Relaxed surfaces of C9Zr4Nb2Sc4F2K (R-3m)

Miller indices refer to the conventional cell with roughly a = 3.3 Å, c = 91.0 Å. A slab's termination, or an adsorbate's site, needn't be the most stable one. Unless it was free, the lattice is the bulk crystal's, which may come from another functional.

A (0001) slab (18 C, 4 F, 2 K, 4 Nb, 8 Sc and 8 Zr atoms), relaxed in r2SCAN+rVV10 with the first 34 atoms held:
44
Lattice="3.286 0 0 0 5.6915 0 0 0 45.867" pbc="T T F"
C 0 0 12.156
C 1.643 2.846 12.156
Zr 0 1.897 13.695
Zr 1.643 4.743 13.695
C 1.643 0.949 14.929
C 0 3.794 14.929
Sc 0 0 16.314
Sc 1.643 2.846 16.314
C 0 1.897 17.721
C 1.643 4.743 17.721
Nb 1.643 0.949 18.91
Nb 0 3.794 18.91
C 0 0 20.2
C 1.643 2.846 20.2
Zr 0 1.897 21.569
Zr 1.643 4.743 21.569
C 1.643 0.949 22.934
C 0 3.794 22.934
Zr 0 0 24.298
Zr 1.643 2.846 24.298
C 0 1.897 25.667
C 1.643 4.743 25.667
Nb 1.643 0.949 26.957
Nb 0 3.794 26.957
C 0 0 28.146
C 1.643 2.846 28.146
Sc 0 1.897 29.553
Sc 1.643 4.743 29.553
C 1.643 0.949 30.938
C 0 3.794 30.938
Zr 0 0 32.172
Zr 1.643 2.846 32.172
C 0 1.897 33.711
C 1.643 4.743 33.711
K 0 0.068 7.841
F 1.643 4.821 9.598
F 0 1.841 9.678
Sc 0 3.782 11.036
Sc 1.643 0.96 11.052
Sc 1.643 0.937 34.815
Sc 0 3.807 34.831
F 0 0.056 36.189
F 1.643 2.767 36.269
K 0 1.829 38.026

A (1 0 -1 22) slab (45 C, 10 F, 5 K, 10 Nb, 20 Sc and 20 Zr atoms), relaxed in r2SCAN+rVV10 with the first 22 atoms held:
110
Lattice="3.286 0 0 0 36.797 0 0 0 25.5796" pbc="T T F"
Sc 0 31.572 12.468
Sc 0 1.219 12.637
C 1.643 2.915 12.621
F 1.643 29.697 12.607
Zr 0 34.783 12.56
C 1.643 36.337 12.642
Nb 0 4.433 12.728
C 1.643 32.977 12.652
C 1.643 6.033 12.778
Zr 0 7.699 12.782
C 1.643 9.36 12.79
Zr 0 11.022 12.797
C 1.643 12.688 12.802
K 0 27.759 12.79
Nb 0 14.288 12.852
Sc 0 17.502 12.942
C 1.643 19.181 12.938
C 1.643 22.541 12.928
C 1.643 15.806 12.959
Zr 0 20.735 13.019
F 1.643 25.821 12.972
Sc 0 23.946 13.112
K 0 24.355 7.225
F 1.643 26.626 7.839
Sc 0 28.365 7.83
C 1.643 29.73 7.92
Zr 0 31.59 7.94
C 1.643 33.094 7.938
Sc 0 34.889 7.998
C 1.643 36.592 8.036
C 1.643 2.855 8.136
C 1.643 6.171 8.09
Zr 0 4.509 8.169
Zr 0 7.834 8.185
C 1.643 9.535 8.179
Nb 0 1.286 8.253
Sc 0 14.294 8.306
C 1.643 15.915 8.261
Zr 0 17.507 8.329
C 1.643 19.23 8.287
Nb 0 11.094 8.429
C 1.643 12.592 8.353
Sc 0 20.681 8.389
F 1.643 22.585 8.375
F 0 28.1 10.125
Sc 1.643 29.962 10.105
C 0 31.366 10.226
Zr 1.643 33.206 10.224
C 0 1.332 10.302
K 1.643 25.986 10.261
C 0 34.73 10.288
Sc 1.643 36.418 10.347
Nb 1.643 2.889 10.444
C 0 4.451 10.411
C 0 7.761 10.415
Zr 1.643 6.108 10.45
Zr 1.643 9.389 10.518
C 0 11.078 10.478
Nb 1.643 12.734 10.57
C 0 14.205 10.63
Sc 1.643 15.903 10.586
C 0 17.55 10.571
Zr 1.643 19.124 10.642
C 0 20.908 10.588
Sc 1.643 22.336 10.709
F 0 24.148 10.758
F 0 31.37 14.822
C 0 4.516 14.95
Sc 1.643 33.182 14.871
Zr 1.643 36.394 14.937
C 0 1.171 15.008
Sc 1.643 2.818 14.993
Nb 1.643 5.987 15.009
C 0 34.61 14.991
C 0 7.643 15.102
Zr 1.643 9.332 15.061
Zr 1.643 12.613 15.129
Nb 1.643 15.832 15.136
C 0 10.96 15.165
C 0 14.27 15.169
Sc 1.643 19.1 15.232
C 0 17.389 15.278
C 0 20.788 15.292
K 1.643 29.532 15.319
Zr 1.643 22.312 15.356
C 0 24.152 15.353
Sc 1.643 25.556 15.475
F 0 27.418 15.455
C 1.643 6.129 17.226
Nb 0 7.627 17.151
F 1.643 32.933 17.204
Sc 0 34.836 17.191
Zr 0 1.214 17.25
C 1.643 2.806 17.318
Sc 0 4.427 17.274
Nb 0 17.435 17.327
C 1.643 36.288 17.292
C 1.643 9.186 17.4
Zr 0 10.887 17.395
Zr 0 14.212 17.41
C 1.643 15.866 17.444
C 1.643 12.55 17.489
C 1.643 18.926 17.544
Sc 0 20.629 17.581
C 1.643 22.424 17.641
Zr 0 23.928 17.639
C 1.643 25.788 17.66
Sc 0 27.153 17.749
F 1.643 28.892 17.74
K 0 31.163 18.354
